Relaxed structures from a DFT study of Ge on W's site in free-standing monolayer 2H-WS2

They can include metastable forms and reference structures, such as a clean host or a free molecule. Learned potentials proposed many of the starting structures, and made any amorphous part.

A slab (GeS72W35, charge -1, net moment 1 μB), relaxed in HSE06:
108
Lattice="18.9535 0 0 -9.4768 16.4142 0 0 0 19" pbc="T T F"
S 3.18 1.838 7.947
S 6.331 1.822 7.945
S 9.481 1.822 7.942
S 12.639 1.82 7.943
S -1.579 4.626 7.919
S 1.594 4.612 7.929
S 4.746 4.572 7.944
S 7.903 4.559 7.943
S 11.062 4.556 7.944
S 14.22 4.558 7.943
S -3.16 7.311 7.941
S 0.002 7.32 7.941
S 3.161 7.312 7.937
S 6.32 7.294 7.942
S 9.48 7.29 7.942
S 12.639 7.292 7.942
S -4.731 10.027 7.939
S -1.579 10.037 7.938
S 1.572 10.035 7.939
S 4.725 10.02 7.937
S 7.89 10.018 7.944
S 11.064 10.02 7.945
S -6.295 12.745 7.929
S 6.279 12.727 7.929
S 9.475 12.74 7.947
S -3.153 12.763 7.944
S -0.005 12.763 7.938
S 3.138 12.752 7.941
S -4.708 15.492 7.929
S -1.573 15.497 7.939
S 1.565 15.495 7.941
S 4.68 15.468 7.919
S 15.82 1.809 7.97
S 0.01 1.902 7.992
S -7.884 15.495 7.999
S 7.833 15.454 7.991
W 3.235 0.013 9.499
W 4.752 2.744 9.5
W 7.907 2.736 9.5
W 11.06 2.73 9.5
W 14.219 2.733 9.5
W 1.643 2.818 9.5
W -1.582 2.857 9.5
W -3.157 5.493 9.5
W 0.003 5.504 9.5
W 3.163 5.504 9.5
W 6.325 5.474 9.5
W 9.481 5.468 9.5
W 12.642 5.47 9.5
W -4.738 8.211 9.5
W -1.58 8.222 9.5
W 1.583 8.221 9.5
W 4.736 8.208 9.5
W 7.898 8.199 9.5
W 11.061 8.198 9.5
W -6.299 10.935 9.5
W -3.155 10.939 9.5
W -0.004 10.945 9.5
W 3.148 10.933 9.5
W 6.291 10.923 9.5
W 9.476 10.926 9.5
W 7.858 13.582 9.499
W 11.082 13.606 9.499
W -4.73 13.674 9.5
W -1.574 13.676 9.5
W 1.566 13.671 9.5
W 4.712 13.659 9.5
Ge -9.468 16.408 9.497
W -3.143 16.401 9.5
W -0.003 16.411 9.5
W 3.141 16.401 9.5
W 6.211 16.356 9.5
S 15.82 1.809 11.03
S 0.01 1.901 11.007
S -7.886 15.496 10.997
S 7.834 15.455 11.007
S 3.18 1.838 11.052
S 6.33 1.822 11.055
S 9.481 1.822 11.059
S 12.639 1.82 11.057
S -1.579 4.626 11.081
S 1.594 4.612 11.071
S 4.745 4.572 11.056
S 7.903 4.559 11.058
S 11.062 4.556 11.056
S 14.22 4.558 11.057
S -3.16 7.311 11.06
S 0.002 7.32 11.059
S 3.161 7.312 11.063
S 6.32 7.294 11.058
S 9.48 7.29 11.058
S 12.639 7.292 11.059
S -4.731 10.027 11.062
S -1.579 10.037 11.063
S 1.572 10.035 11.062
S 4.725 10.02 11.063
S 7.89 10.018 11.056
S 11.063 10.02 11.055
S -6.295 12.745 11.07
S 6.28 12.728 11.071
S 9.475 12.741 11.052
S -3.153 12.763 11.057
S -0.005 12.763 11.063
S 3.139 12.752 11.059
S -4.708 15.493 11.071
S -1.573 15.497 11.062
S 1.565 15.495 11.06
S 4.681 15.468 11.081

A slab (GeS72W35, charge -2), relaxed in r2SCAN+rVV10:
108
Lattice="19.0199 0 0 -9.5099 16.4717 0 0 0 19" pbc="T T F"
S 3.174 1.833 7.949
S 6.345 1.826 7.94
S 9.509 1.828 7.938
S 12.672 1.825 7.942
S -1.592 4.625 7.922
S 1.589 4.624 7.921
S 4.754 4.582 7.94
S 7.924 4.574 7.939
S 11.094 4.574 7.94
S 14.264 4.582 7.942
S -3.171 7.335 7.934
S -0.001 7.34 7.937
S 3.168 7.335 7.933
S 6.337 7.321 7.938
S 9.509 7.32 7.939
S 12.68 7.32 7.938
S -4.743 10.059 7.934
S -1.581 10.068 7.933
S 1.579 10.068 7.933
S 4.741 10.059 7.933
S 7.917 10.062 7.94
S 11.1 10.061 7.94
S -6.301 12.781 7.921
S -3.154 12.8 7.937
S -0.001 12.805 7.933
S 3.151 12.801 7.937
S 6.299 12.782 7.922
S 9.508 12.803 7.949
S -4.71 15.535 7.921
S -1.573 15.548 7.934
S 1.571 15.548 7.934
S 4.707 15.536 7.922
S 15.843 1.833 7.951
S -0.003 1.885 7.996
S -7.875 15.527 7.993
S 7.873 15.529 7.995
W 4.757 2.747 9.499
W 7.926 2.743 9.5
W 11.091 2.743 9.501
W 14.26 2.747 9.501
W -1.628 2.831 9.501
W 1.625 2.83 9.5
W -3.166 5.518 9.5
W -0.001 5.518 9.5
W 3.164 5.517 9.499
W 6.339 5.493 9.499
W 9.509 5.49 9.5
W 12.678 5.493 9.5
W -4.752 8.238 9.5
W -1.587 8.249 9.5
W 1.585 8.249 9.499
W 4.749 8.238 9.499
W 7.921 8.233 9.499
W 11.096 8.233 9.5
W -6.315 10.971 9.5
W -3.16 10.973 9.5
W -0.001 10.981 9.5
W 3.158 10.973 9.5
W 6.313 10.971 9.5
W 9.509 10.976 9.5
W -7.874 13.646 9.499
W 7.872 13.647 9.5
W -4.733 13.712 9.499
W -1.574 13.72 9.5
W 1.572 13.72 9.5
W 4.73 13.712 9.5
Ge -9.507 16.465 9.499
W -6.245 16.464 9.499
W -3.15 16.453 9.499
W -0.001 16.465 9.5
W 3.147 16.453 9.501
W 6.242 16.463 9.501
S 3.175 1.833 11.049
S -0.002 1.886 11.005
S -7.875 15.527 11.006
S 7.874 15.529 11.005
S 6.345 1.826 11.058
S 9.508 1.828 11.062
S 12.672 1.826 11.06
S 15.843 1.833 11.05
S -1.591 4.625 11.078
S 1.589 4.624 11.077
S 4.754 4.582 11.058
S 7.923 4.575 11.06
S 11.094 4.575 11.061
S 14.264 4.582 11.06
S -3.171 7.335 11.066
S -0.001 7.341 11.062
S 3.168 7.335 11.065
S 6.337 7.321 11.061
S 9.509 7.32 11.06
S 12.68 7.321 11.062
S -4.743 10.059 11.066
S -1.581 10.068 11.067
S 1.579 10.068 11.066
S 4.741 10.059 11.066
S 7.917 10.061 11.059
S 11.1 10.062 11.059
S -6.301 12.782 11.078
S -3.154 12.8 11.062
S -0.001 12.805 11.067
S 3.151 12.8 11.063
S 6.299 12.782 11.078
S 9.509 12.803 11.051
S -4.71 15.536 11.078
S -1.574 15.548 11.066
S 1.571 15.548 11.067
S 4.707 15.535 11.079

A slab (GeS72W35, charge -2), relaxed in HSE06:
108
Lattice="18.9535 0 0 -9.4768 16.4142 0 0 0 19" pbc="T T F"
S 6.326 1.82 7.946
S 9.477 1.822 7.944
S 12.627 1.82 7.947
S -1.586 4.607 7.927
S 1.586 4.606 7.927
S 4.74 4.568 7.946
S 7.898 4.559 7.945
S 11.056 4.559 7.945
S 14.214 4.568 7.947
S -3.158 7.31 7.94
S 0 7.313 7.943
S 3.158 7.309 7.94
S 6.317 7.295 7.944
S 9.477 7.294 7.945
S 12.637 7.295 7.944
S -4.725 10.024 7.94
S -1.574 10.033 7.94
S 1.575 10.033 7.94
S 4.725 10.024 7.94
S 7.89 10.025 7.946
S 11.064 10.025 7.946
S -6.28 12.737 7.927
S 6.28 12.737 7.927
S -3.143 12.757 7.943
S 0 12.761 7.94
S 3.143 12.757 7.944
S -4.694 15.484 7.927
S -1.567 15.494 7.94
S 1.567 15.494 7.94
S 4.694 15.483 7.927
S 3.171 1.83 7.952
S 15.783 1.83 7.953
S -0.001 1.875 8
S 9.477 12.753 7.952
S -7.853 15.476 7.999
S 7.853 15.476 8
Ge 0.001 -0.001 9.497
W 3.252 -0.001 9.499
W 4.745 2.739 9.5
W 7.901 2.735 9.501
W 11.052 2.735 9.502
W 14.208 2.739 9.501
W -1.625 2.817 9.499
W 1.626 2.816 9.499
W -3.155 5.499 9.501
W 0 5.495 9.5
W 3.155 5.498 9.5
W 6.319 5.474 9.501
W 9.477 5.471 9.502
W 12.634 5.475 9.502
W -4.734 8.209 9.502
W -1.58 8.219 9.501
W 1.58 8.219 9.501
W 4.734 8.209 9.501
W 7.895 8.203 9.501
W 11.059 8.204 9.501
W -6.292 10.932 9.501
W -3.148 10.936 9.501
W 0 10.942 9.502
W 3.149 10.935 9.501
W 6.292 10.932 9.501
W 9.477 10.934 9.5
W -7.85 13.597 9.499
W 7.85 13.597 9.499
W -4.717 13.666 9.5
W -1.568 13.673 9.502
W 1.568 13.672 9.502
W 4.717 13.666 9.5
W -3.137 16.396 9.501
W 0 16.409 9.502
W 3.137 16.396 9.501
W 6.224 16.413 9.499
S 3.169 1.829 11.046
S 15.785 1.829 11.046
S 0 1.873 10.996
S 9.477 12.754 11.046
S -7.854 15.477 10.996
S 7.855 15.477 10.995
S 6.325 1.82 11.055
S 9.477 1.822 11.059
S 12.628 1.82 11.056
S -1.585 4.605 11.073
S 1.586 4.605 11.073
S 4.739 4.567 11.055
S 7.897 4.559 11.058
S 11.056 4.559 11.058
S 14.215 4.568 11.056
S -3.158 7.309 11.063
S 0 7.312 11.059
S 3.158 7.309 11.062
S 6.317 7.295 11.059
S 9.477 7.295 11.058
S 12.637 7.295 11.059
S -4.726 10.024 11.063
S -1.575 10.033 11.063
S 1.575 10.033 11.063
S 4.726 10.024 11.063
S 7.89 10.025 11.055
S 11.063 10.026 11.055
S -6.281 12.738 11.073
S 6.282 12.738 11.073
S -3.144 12.758 11.059
S 0 12.761 11.064
S 3.144 12.757 11.059
S -4.696 15.484 11.072
S -1.568 15.494 11.063
S 1.567 15.494 11.063
S 4.695 15.484 11.073

A slab (GeS72W35, charge +2), relaxed in rev-vdW-DF2:
108
Lattice="19.0394 0 0 -9.5197 16.4886 0 0 0 19" pbc="T T F"
S 3.164 1.827 7.943
S 6.355 1.836 7.921
S 9.52 1.835 7.917
S 12.685 1.835 7.924
S 15.875 1.826 7.947
S 4.767 4.586 7.921
S 7.936 4.582 7.921
S 11.104 4.581 7.923
S 14.272 4.585 7.924
S -1.598 4.651 7.899
S 1.596 4.652 7.897
S -3.179 7.343 7.92
S 3.178 7.344 7.918
S 6.349 7.327 7.917
S 9.52 7.325 7.922
S 12.69 7.326 7.917
S 0 7.352 7.921
S -4.749 10.064 7.919
S -1.582 10.079 7.915
S 1.582 10.079 7.915
S 4.748 10.064 7.92
S 7.931 10.068 7.923
S 11.107 10.067 7.923
S -6.29 12.779 7.897
S -3.153 12.812 7.921
S 0 12.819 7.915
S 3.152 12.813 7.923
S 6.289 12.78 7.9
S 9.518 12.835 7.945
S -4.693 15.546 7.897
S 4.692 15.546 7.901
S -1.57 15.569 7.919
S 1.571 15.569 7.92
S -0.001 1.927 7.967
S -7.853 15.525 7.966
S 7.849 15.525 7.969
W 9.519 0.005 9.499
Ge 19.037 -0.001 9.499
W 7.94 2.748 9.498
W 11.1 2.748 9.5
W 14.276 2.75 9.502
W 4.763 2.75 9.497
W -1.612 2.874 9.501
W 1.611 2.874 9.498
W -3.182 5.518 9.5
W 0 5.523 9.499
W 3.181 5.519 9.498
W 6.35 5.502 9.498
W 9.52 5.496 9.499
W 12.689 5.502 9.5
W 4.764 8.241 9.498
W 7.93 8.238 9.499
W 11.109 8.238 9.499
W 14.275 8.241 9.499
W -1.591 8.259 9.499
W 1.59 8.259 9.498
W -6.332 10.974 9.499
W -3.162 10.981 9.498
W 0 10.992 9.499
W 3.162 10.981 9.499
W 6.331 10.974 9.5
W 9.519 10.988 9.5
W -7.836 13.656 9.499
W -4.737 13.727 9.498
W -1.572 13.736 9.498
W 1.571 13.736 9.5
W 4.736 13.727 9.501
W 7.835 13.655 9.501
W -6.225 16.447 9.498
W 6.223 16.446 9.503
W -3.15 16.485 9.498
W 3.149 16.484 9.502
S 0.001 1.927 11.032
S -7.851 15.525 11.031
S 7.851 15.524 11.033
S 3.165 1.827 11.053
S 6.355 1.835 11.074
S 9.519 1.835 11.081
S 12.683 1.836 11.078
S 15.876 1.827 11.057
S 4.767 4.586 11.074
S 7.935 4.581 11.075
S 11.103 4.582 11.076
S 14.272 4.586 11.077
S -1.597 4.653 11.101
S 1.597 4.652 11.099
S -3.178 7.344 11.079
S 3.178 7.344 11.078
S 6.349 7.326 11.08
S 9.52 7.325 11.076
S 12.69 7.327 11.081
S 0 7.352 11.076
S -4.749 10.064 11.078
S -1.582 10.079 11.082
S 1.581 10.079 11.082
S 4.748 10.063 11.079
S 7.932 10.067 11.076
S 11.108 10.067 11.076
S -6.289 12.779 11.1
S -3.153 12.813 11.075
S -0.001 12.819 11.083
S 3.151 12.811 11.078
S 6.288 12.778 11.102
S 9.521 12.834 11.055
S -4.693 15.546 11.099
S 4.691 15.545 11.103
S -1.571 15.569 11.078
S 1.569 15.569 11.08

A slab (GeS72W35, charge +1, net moment 1 μB), relaxed in rev-vdW-DF2:
108
Lattice="19.0394 0 0 -9.5197 16.4886 0 0 0 19" pbc="T T F"
S 3.161 1.825 7.95
S 6.353 1.834 7.925
S 9.52 1.834 7.921
S 12.682 1.832 7.922
S 15.868 1.835 7.94
S -1.595 4.641 7.903
S 4.765 4.585 7.925
S 7.934 4.581 7.924
S 11.104 4.582 7.923
S 14.273 4.584 7.925
S 1.597 4.655 7.898
S -3.179 7.342 7.92
S 3.177 7.345 7.921
S 6.348 7.327 7.921
S 9.519 7.326 7.924
S 12.689 7.326 7.92
S -0.002 7.351 7.924
S -4.751 10.065 7.92
S -1.585 10.078 7.918
S 1.581 10.079 7.918
S 4.748 10.066 7.921
S 7.928 10.067 7.923
S 11.106 10.069 7.926
S -6.298 12.787 7.904
S -3.154 12.812 7.924
S 0 12.818 7.918
S 3.152 12.812 7.921
S 6.296 12.784 7.906
S 9.523 12.825 7.94
S -4.69 15.544 7.898
S 4.699 15.549 7.905
S -1.57 15.567 7.921
S 1.572 15.567 7.92
S 0.011 1.924 7.968
S -7.848 15.536 7.968
S 7.858 15.529 7.968
Ge 0.001 0.001 9.499
W 9.52 0.002 9.5
W 4.763 2.75 9.5
W 7.938 2.748 9.5
W 11.101 2.749 9.5
W 14.27 2.748 9.499
W -1.624 2.856 9.5
W 1.607 2.88 9.5
W -3.178 5.518 9.5
W 0.002 5.523 9.5
W 3.179 5.521 9.5
W 6.349 5.5 9.5
W 9.519 5.496 9.5
W 12.689 5.5 9.5
W 4.762 8.244 9.5
W 7.931 8.24 9.5
W 11.108 8.239 9.5
W 14.275 8.242 9.5
W -1.592 8.257 9.5
W 1.589 8.259 9.5
W -6.33 10.977 9.5
W -3.165 10.982 9.5
W -0.002 10.991 9.5
W 3.162 10.984 9.5
W 6.328 10.974 9.5
W 9.515 10.984 9.5
W -7.858 13.655 9.5
W -4.736 13.728 9.5
W -1.573 13.735 9.5
W 1.573 13.735 9.5
W 4.732 13.724 9.5
W 7.855 13.666 9.5
W -6.222 16.44 9.5
W -3.149 16.481 9.5
W 3.148 16.482 9.499
W 6.243 16.459 9.499
S 0.011 1.923 11.032
S -7.848 15.536 11.032
S 7.858 15.529 11.03
S 3.161 1.825 11.051
S 6.353 1.834 11.075
S 9.52 1.834 11.079
S 12.682 1.832 11.077
S 15.868 1.835 11.059
S -1.596 4.641 11.096
S 4.765 4.585 11.075
S 7.934 4.581 11.076
S 11.104 4.581 11.076
S 14.273 4.584 11.074
S 1.596 4.655 11.102
S -3.179 7.342 11.079
S 3.177 7.345 11.079
S 6.348 7.327 11.079
S 9.52 7.325 11.076
S 12.689 7.326 11.08
S -0.002 7.351 11.076
S -4.751 10.065 11.079
S -1.584 10.078 11.081
S 1.581 10.079 11.082
S 4.748 10.066 11.08
S 7.928 10.067 11.078
S 11.107 10.069 11.075
S -6.298 12.787 11.096
S -3.154 12.812 11.076
S 0 12.818 11.081
S 3.152 12.812 11.078
S 6.296 12.784 11.094
S 9.523 12.825 11.06
S -4.69 15.544 11.102
S 4.699 15.549 11.094
S -1.57 15.567 11.079
S 1.572 15.567 11.079

A slab (GeS72W35, net moment 2 μB), relaxed in rev-vdW-DF2:
108
Lattice="19.0394 0 0 -9.5197 16.4886 0 0 0 19" pbc="T T F"
S 3.171 1.831 7.941
S 6.355 1.832 7.923
S 9.521 1.834 7.921
S 12.687 1.832 7.927
S 15.869 1.831 7.946
S -1.595 4.644 7.905
S 1.595 4.644 7.904
S 4.764 4.587 7.923
S 7.936 4.581 7.922
S 11.107 4.581 7.923
S 14.277 4.586 7.926
S -3.175 7.344 7.919
S 3.176 7.345 7.918
S 6.348 7.328 7.919
S 9.521 7.327 7.922
S 12.693 7.327 7.921
S 0 7.352 7.922
S -4.747 10.066 7.918
S -1.581 10.079 7.917
S 1.582 10.08 7.917
S 4.748 10.067 7.919
S 7.93 10.071 7.924
S 11.111 10.07 7.924
S -6.295 12.785 7.903
S -3.152 12.813 7.921
S 0.001 12.82 7.918
S 3.154 12.814 7.924
S 6.296 12.786 7.906
S 9.519 12.828 7.943
S -4.7 15.548 7.903
S 4.701 15.549 7.907
S -1.57 15.568 7.919
S 1.573 15.568 7.921
S -0.001 1.921 7.971
S -7.858 15.528 7.97
S 7.858 15.529 7.974
Ge 0.003 0.002 9.502
W 9.52 0 9.499
W 7.938 2.749 9.497
W 11.103 2.749 9.499
W 4.766 2.752 9.497
W 14.275 2.752 9.502
W -1.615 2.857 9.502
W 1.617 2.857 9.499
W -3.176 5.524 9.5
W 0.001 5.528 9.499
W 3.178 5.524 9.497
W 6.35 5.5 9.496
W 9.52 5.497 9.497
W 12.691 5.5 9.499
W -4.759 8.245 9.498
W 4.76 8.245 9.497
W 7.932 8.241 9.497
W 11.109 8.241 9.497
W -1.589 8.258 9.498
W 1.59 8.258 9.498
W -6.324 10.976 9.498
W -3.162 10.984 9.498
W 0 10.993 9.498
W 3.163 10.984 9.499
W 6.325 10.976 9.499
W 9.521 10.986 9.498
W -7.853 13.661 9.499
W -4.733 13.725 9.498
W -1.573 13.736 9.498
W 1.574 13.736 9.5
W 4.734 13.725 9.502
W 7.854 13.661 9.502
W -6.238 16.46 9.498
W -3.148 16.479 9.497
W 3.149 16.479 9.502
W 6.239 16.46 9.504
S 0.001 1.922 11.031
S -7.855 15.528 11.029
S 7.859 15.528 11.032
S 3.173 1.832 11.055
S 6.355 1.833 11.071
S 9.52 1.834 11.075
S 12.685 1.833 11.075
S 15.869 1.832 11.059
S -1.595 4.647 11.096
S 1.597 4.645 11.093
S 4.765 4.587 11.071
S 7.935 4.581 11.072
S 11.105 4.582 11.073
S 14.276 4.588 11.074
S -3.176 7.346 11.078
S 3.177 7.345 11.077
S 6.348 7.328 11.074
S 9.52 7.327 11.072
S 12.692 7.328 11.075
S 0.001 7.353 11.075
S -4.747 10.066 11.077
S -1.581 10.08 11.079
S 1.582 10.079 11.079
S 4.748 10.065 11.078
S 7.93 10.069 11.072
S 11.111 10.07 11.072
S -6.294 12.784 11.094
S -3.152 12.813 11.074
S 0 12.819 11.079
S 3.152 12.812 11.077
S 6.295 12.784 11.096
S 9.521 12.826 11.057
S -4.699 15.548 11.093
S 4.7 15.548 11.097
S -1.572 15.568 11.077
S 1.571 15.567 11.079

A slab (GeS72W35, charge -1, net moment 1 μB), relaxed in rev-vdW-DF2:
108
Lattice="19.0394 0 0 -9.5197 16.4886 0 0 0 19" pbc="T T F"
S 3.18 1.839 7.936
S 6.357 1.829 7.927
S 9.522 1.831 7.925
S 12.691 1.829 7.927
S 1.596 4.638 7.909
S 4.763 4.587 7.929
S 7.936 4.58 7.927
S 11.108 4.579 7.927
S 14.281 4.582 7.928
S -1.592 4.655 7.9
S -3.175 7.347 7.922
S 3.176 7.344 7.921
S 6.348 7.327 7.925
S 9.521 7.326 7.926
S 12.695 7.327 7.925
S 0.002 7.355 7.924
S -4.748 10.07 7.921
S -1.583 10.081 7.92
S 1.582 10.079 7.921
S 4.748 10.066 7.92
S 7.929 10.069 7.928
S 11.114 10.069 7.927
S -6.307 12.792 7.911
S -3.156 12.814 7.924
S -0.002 12.818 7.92
S 3.151 12.809 7.924
S 6.303 12.789 7.91
S 9.517 12.813 7.933
S 4.691 15.54 7.9
S -4.709 15.553 7.911
S -1.574 15.565 7.921
S 1.569 15.564 7.922
S 15.884 1.822 7.953
S -0.006 1.927 7.971
S -7.872 15.539 7.974
S 7.847 15.532 7.97
W 4.769 2.749 9.501
W 7.939 2.747 9.501
W 11.106 2.745 9.501
W 14.281 2.746 9.5
W 1.636 2.841 9.5
W -1.6 2.875 9.499
W -3.173 5.526 9.5
W -0.001 5.531 9.5
W 3.174 5.526 9.501
W 6.35 5.499 9.501
W 9.522 5.495 9.501
W 12.696 5.497 9.501
W -4.758 8.248 9.501
W 4.759 8.245 9.501
W 7.933 8.24 9.501
W 11.109 8.24 9.501
W -1.587 8.26 9.501
W 1.591 8.258 9.501
W -6.323 10.979 9.5
W -3.164 10.986 9.501
W -0.001 10.992 9.501
W 3.163 10.982 9.5
W 6.321 10.977 9.5
W 9.523 10.983 9.5
W -7.884 13.67 9.499
W -4.735 13.726 9.5
W -1.576 13.735 9.501
W 1.572 13.732 9.5
W 4.729 13.724 9.5
W 7.882 13.652 9.499
W 6.23 16.434 9.499
Ge -9.515 16.485 9.497
W -6.258 16.475 9.5
W -3.148 16.475 9.501
W -0.002 16.485 9.501
W 3.147 16.474 9.5
S 15.885 1.821 11.046
S -0.006 1.925 11.026
S -7.873 15.54 11.024
S 7.848 15.532 11.027
S 3.179 1.838 11.064
S 6.356 1.829 11.074
S 9.522 1.831 11.076
S 12.692 1.829 11.073
S 1.595 4.637 11.091
S 4.763 4.586 11.072
S 7.936 4.58 11.075
S 11.109 4.579 11.074
S 14.282 4.582 11.073
S -1.592 4.654 11.1
S -3.175 7.347 11.079
S 3.176 7.344 11.081
S 6.348 7.328 11.076
S 9.521 7.326 11.075
S 12.695 7.327 11.076
S 0.002 7.354 11.077
S -4.748 10.07 11.08
S -1.583 10.081 11.081
S 1.582 10.079 11.081
S 4.748 10.067 11.081
S 7.929 10.07 11.072
S 11.113 10.069 11.074
S -6.308 12.793 11.089
S -3.157 12.814 11.077
S -0.002 12.818 11.081
S 3.152 12.81 11.077
S 6.304 12.79 11.09
S 9.517 12.814 11.065
S 4.692 15.54 11.099
S -4.71 15.553 11.09
S -1.574 15.565 11.08
S 1.569 15.564 11.079

A slab (GeS72W35, charge -2), relaxed in rev-vdW-DF2:
108
Lattice="19.0394 0 0 -9.5197 16.4886 0 0 0 19" pbc="T T F"
S 3.176 1.833 7.939
S 6.352 1.828 7.928
S 9.52 1.83 7.926
S 12.688 1.828 7.929
S 15.864 1.833 7.941
S -1.593 4.637 7.908
S 1.593 4.636 7.908
S 4.759 4.587 7.928
S 7.933 4.579 7.927
S 11.107 4.579 7.927
S 14.28 4.586 7.929
S -3.173 7.344 7.92
S 3.173 7.344 7.92
S 6.345 7.329 7.925
S 9.52 7.328 7.927
S 12.694 7.329 7.926
S 0 7.351 7.923
S -4.745 10.068 7.92
S -1.581 10.079 7.919
S 1.581 10.079 7.919
S 4.745 10.068 7.92
S 7.927 10.073 7.928
S 11.113 10.073 7.928
S -6.3 12.79 7.908
S -3.153 12.812 7.923
S 0 12.818 7.92
S 3.153 12.813 7.924
S 6.3 12.79 7.908
S 9.519 12.821 7.939
S -4.708 15.549 7.908
S 4.707 15.549 7.909
S -1.572 15.564 7.92
S 1.573 15.564 7.921
S -0.001 1.912 7.978
S -7.864 15.531 7.976
S 7.864 15.533 7.978
Ge 0.004 0.001 9.5
W 4.762 2.749 9.499
W 7.936 2.746 9.5
W 11.104 2.746 9.5
W 14.277 2.749 9.501
W -1.624 2.843 9.501
W 1.624 2.841 9.5
W -3.17 5.527 9.5
W 0 5.529 9.5
W 3.17 5.526 9.499
W 6.346 5.499 9.499
W 9.52 5.496 9.5
W 12.693 5.499 9.5
W -4.755 8.247 9.5
W 4.755 8.247 9.499
W 7.931 8.242 9.499
W 11.109 8.242 9.5
W -1.587 8.259 9.5
W 1.587 8.259 9.499
W -6.318 10.98 9.5
W -3.161 10.984 9.5
W 0 10.992 9.5
W 3.161 10.984 9.5
W 6.318 10.98 9.5
W 9.52 10.989 9.5
W -7.871 13.66 9.5
W -4.732 13.724 9.499
W -1.573 13.733 9.5
W 1.573 13.733 9.5
W 4.731 13.724 9.5
W 7.871 13.661 9.5
W -6.247 16.475 9.499
W -3.149 16.47 9.499
W 0 16.482 9.5
W 3.148 16.47 9.501
W 6.247 16.474 9.501
S -0.001 1.913 11.023
S -7.863 15.531 11.022
S 7.865 15.533 11.022
S 3.176 1.833 11.06
S 6.352 1.828 11.071
S 9.519 1.83 11.074
S 12.687 1.828 11.073
S 15.864 1.833 11.061
S -1.593 4.638 11.092
S 1.593 4.637 11.091
S 4.759 4.586 11.071
S 7.933 4.58 11.072
S 11.107 4.58 11.073
S 14.28 4.587 11.072
S -3.173 7.345 11.08
S 3.173 7.344 11.079
S 6.345 7.329 11.073
S 9.52 7.328 11.073
S 12.694 7.329 11.074
S 0 7.352 11.076
S -4.745 10.068 11.079
S -1.581 10.079 11.08
S 1.581 10.079 11.08
S 4.745 10.068 11.079
S 7.927 10.073 11.071
S 11.113 10.073 11.071
S -6.3 12.79 11.091
S -3.153 12.812 11.076
S 0 12.817 11.08
S 3.153 12.812 11.076
S 6.3 12.79 11.092
S 9.52 12.821 11.06
S -4.708 15.549 11.091
S 4.707 15.549 11.092
S -1.573 15.564 11.079
S 1.572 15.563 11.08
